Relaxed structures: P63/mmc Nb4AlC3(0001) on R-3m PtCoO2(01-12)

4 cells of Nb4AlC3(0001) on 2 of PtCoO2(01-12), with [1-100] along [2-1-10]; the film is strained by +3.7% and −1.8% in the plane and −0.5% along its normal. The learned potential PET-MAD placed the film on the substrate, for up to three pairs of terminations. DFT then relaxed up to 6 Å on each side of the interface, with the rest of the substrate held and the rest of the film rigid, and the same atoms of each slab alone.

The interface (4 Al, 12 C, 10 Co, 16 Nb, 20 O and 10 Pt atoms), relaxed in r2SCAN+rVV10:
72
Lattice="5.6307 0 0 0 6.1582 0 0 0 35.84" pbc="T T F"
O 1.41 2.413 6.892
O 4.225 2.413 6.892
Pt 1.409 0.534 7.447
Pt 4.224 0.534 7.447
Co 0.003 3.49 7.403
Co 2.818 3.49 7.403
O 1.41 4.723 7.859
O 4.226 4.723 7.859
O 0.001 3.092 9.207
O 2.816 3.092 9.207
Co 1.408 4.237 9.707
Co 4.223 4.237 9.707
Pt 2.814 1.155 9.751
Pt 5.63 1.155 9.751
O 0 5.376 10.245
O 2.816 5.376 10.245
O 1.409 3.728 11.535
O 4.224 3.728 11.535
Pt 1.408 1.792 12.057
Pt 4.223 1.792 12.057
Co 0 4.871 12.057
Co 2.815 4.871 12.057
O 1.406 6.023 12.588
O 4.222 6.023 12.584
O 2.805 4.376 13.881
O 5.624 4.376 13.882
Pt 0.002 2.433 14.37
Pt 2.799 2.432 14.365
Co 1.396 5.533 14.424
Co 4.212 5.532 14.421
O 2.802 0.522 14.919
O 5.619 0.521 14.924
O 1.383 5.036 16.286
O 4.201 5.022 16.252
Pt 4.216 3.073 16.689
Pt 1.398 3.112 16.778
Co 2.784 6.137 16.864
Co 5.6 6.145 16.87
O 4.193 1.133 17.324
O 1.381 1.17 17.305
Nb 1.254 4.907 19.143
Nb 4.053 0.309 19.202
Nb 1.227 1.822 19.233
Nb 4.022 3.397 19.252
C 5.001 1.866 20.349
C 2.164 0.285 20.369
C 2.166 3.374 20.376
C 5.003 4.908 20.355
Nb 0.282 0.297 21.653
Nb 3.123 1.833 21.659
Nb 0.309 3.389 21.677
Nb 3.098 4.925 21.668
C 4.07 0.299 23.002
C 1.251 1.837 23.002
C 4.07 3.38 23.001
C 1.257 4.919 22.995
Nb 2.211 0.297 24.314
Nb 5.026 1.837 24.314
Nb 2.211 3.377 24.314
Nb 5.026 4.916 24.314
C 0.343 0.297 25.61
C 3.159 1.836 25.61
C 0.343 3.376 25.61
C 3.159 4.915 25.61
Nb 4.11 0.298 26.775
Nb 1.294 1.838 26.775
Nb 4.11 3.377 26.775
Nb 1.294 4.917 26.775
Al 2.267 0.297 28.97
Al 5.083 1.837 28.97
Al 2.267 3.376 28.97
Al 5.083 4.916 28.97

The strained slab of P63/mmc Nb4AlC3(0001) alone (4 Al, 12 C and 16 Nb atoms), relaxed in r2SCAN+rVV10:
32
Lattice="5.6307 0 0 0 6.1582 0 0 0 23.04" pbc="T T F"
Nb 3.952 0.264 6.654
Nb 1.137 1.804 6.654
Nb 3.952 3.343 6.654
Nb 1.137 4.883 6.654
C 2.089 0.264 7.766
C 4.905 1.804 7.766
C 2.089 3.343 7.766
C 4.905 4.883 7.766
Nb 0.22 0.264 9.088
Nb 3.036 1.804 9.088
Nb 0.22 3.343 9.088
Nb 3.036 4.883 9.088
C 3.989 0.264 10.422
C 1.174 1.804 10.422
C 3.989 3.343 10.422
C 1.174 4.883 10.422
Nb 2.13 0.264 11.737
Nb 4.945 1.804 11.737
Nb 2.13 3.344 11.737
Nb 4.945 4.883 11.737
C 0.262 0.264 13.033
C 3.077 1.803 13.033
C 0.262 3.343 13.033
C 3.077 4.882 13.033
Nb 4.028 0.265 14.198
Nb 1.213 1.805 14.198
Nb 4.028 3.344 14.198
Nb 1.213 4.884 14.198
Al 2.186 0.264 16.393
Al 5.001 1.804 16.393
Al 2.186 3.343 16.393
Al 5.001 4.883 16.393

The interface (4 Al, 12 C, 10 Co, 16 Nb, 20 O and 10 Pt atoms), relaxed in r2SCAN+rVV10:
72
Lattice="5.6307 0 0 0 6.1582 0 0 0 35.84" pbc="T T F"
O 1.41 2.413 7.023
O 4.225 2.413 7.023
Co 0.003 3.49 7.534
Co 2.818 3.49 7.534
Pt 1.409 0.534 7.578
Pt 4.224 0.534 7.578
O 1.41 4.723 7.989
O 4.226 4.723 7.989
O 0.001 3.092 9.338
O 2.816 3.092 9.338
Co 1.408 4.237 9.838
Co 4.223 4.237 9.838
Pt 2.814 1.155 9.882
Pt 5.63 1.155 9.882
O 0 5.376 10.376
O 2.816 5.376 10.376
O 1.409 3.728 11.666
O 4.224 3.728 11.666
Pt 1.408 1.792 12.188
Pt 4.223 1.792 12.188
Co 0 4.871 12.188
Co 2.815 4.871 12.188
O 1.406 6.023 12.715
O 4.224 6.024 12.713
O 2.816 4.371 14.008
O 5.629 4.364 14.009
Pt 2.82 2.419 14.499
Pt 5.626 2.417 14.509
Co 1.41 5.521 14.549
Co 4.218 5.525 14.544
O 2.813 0.518 15.047
O 5.63 0.51 15.072
O 1.41 4.975 16.365
O 4.221 4.996 16.361
Pt 1.416 3.035 16.878
Pt 4.215 3.077 16.928
Co 2.821 6.046 17.028
Co 5.622 6.075 16.977
O 1.402 1.072 17.533
O 4.207 1.106 17.552
Al 3.402 4.76 19.037
Al 0.593 3.553 19.111
Al 1.147 0.532 19.232
Al 3.934 1.762 19.214
Nb 5.558 5.037 21.334
Nb 2.775 0.389 21.39
Nb 5.587 1.946 21.375
Nb 2.748 3.459 21.358
C 4.624 3.49 22.537
C 1.798 5 22.536
C 4.638 0.402 22.555
C 1.817 1.926 22.553
Nb 0.873 0.391 23.832
Nb 3.691 1.936 23.84
Nb 0.869 3.474 23.832
Nb 3.687 5.01 23.836
C 2.729 0.395 25.171
C 5.544 1.934 25.171
C 2.729 3.474 25.171
C 5.544 5.013 25.171
Nb 4.583 0.397 26.459
Nb 1.768 1.937 26.459
Nb 4.583 3.476 26.459
Nb 1.768 5.016 26.459
C 0.823 0.395 27.823
C 3.638 1.934 27.823
C 0.823 3.474 27.823
C 3.638 5.013 27.823
Nb 2.687 0.395 28.924
Nb 5.502 1.934 28.924
Nb 2.687 3.474 28.924
Nb 5.502 5.013 28.924

The strained slab of P63/mmc Nb4AlC3(0001) alone (4 Al, 12 C and 16 Nb atoms), relaxed in r2SCAN+rVV10:
32
Lattice="5.6307 0 0 0 6.1582 0 0 0 23.04" pbc="T T F"
Al 0.939 0.35 6.614
Al 3.755 1.89 6.614
Al 0.939 3.429 6.614
Al 3.755 4.969 6.614
Nb 2.782 0.35 8.836
Nb 5.598 1.889 8.836
Nb 2.782 3.429 8.836
Nb 5.598 4.968 8.836
C 4.653 0.35 10.023
C 1.837 1.889 10.023
C 4.653 3.429 10.023
C 1.837 4.968 10.023
Nb 0.894 0.35 11.312
Nb 3.71 1.889 11.312
Nb 0.894 3.429 11.312
Nb 3.71 4.968 11.312
C 2.754 0.35 12.641
C 5.569 1.889 12.641
C 2.754 3.429 12.641
C 5.569 4.968 12.641
Nb 4.608 0.352 13.929
Nb 1.793 1.892 13.929
Nb 4.608 3.431 13.929
Nb 1.793 4.971 13.929
C 0.847 0.35 15.293
C 3.663 1.89 15.293
C 0.847 3.429 15.293
C 3.663 4.969 15.293
Nb 2.712 0.35 16.394
Nb 5.527 1.889 16.394
Nb 2.712 3.429 16.394
Nb 5.527 4.968 16.394
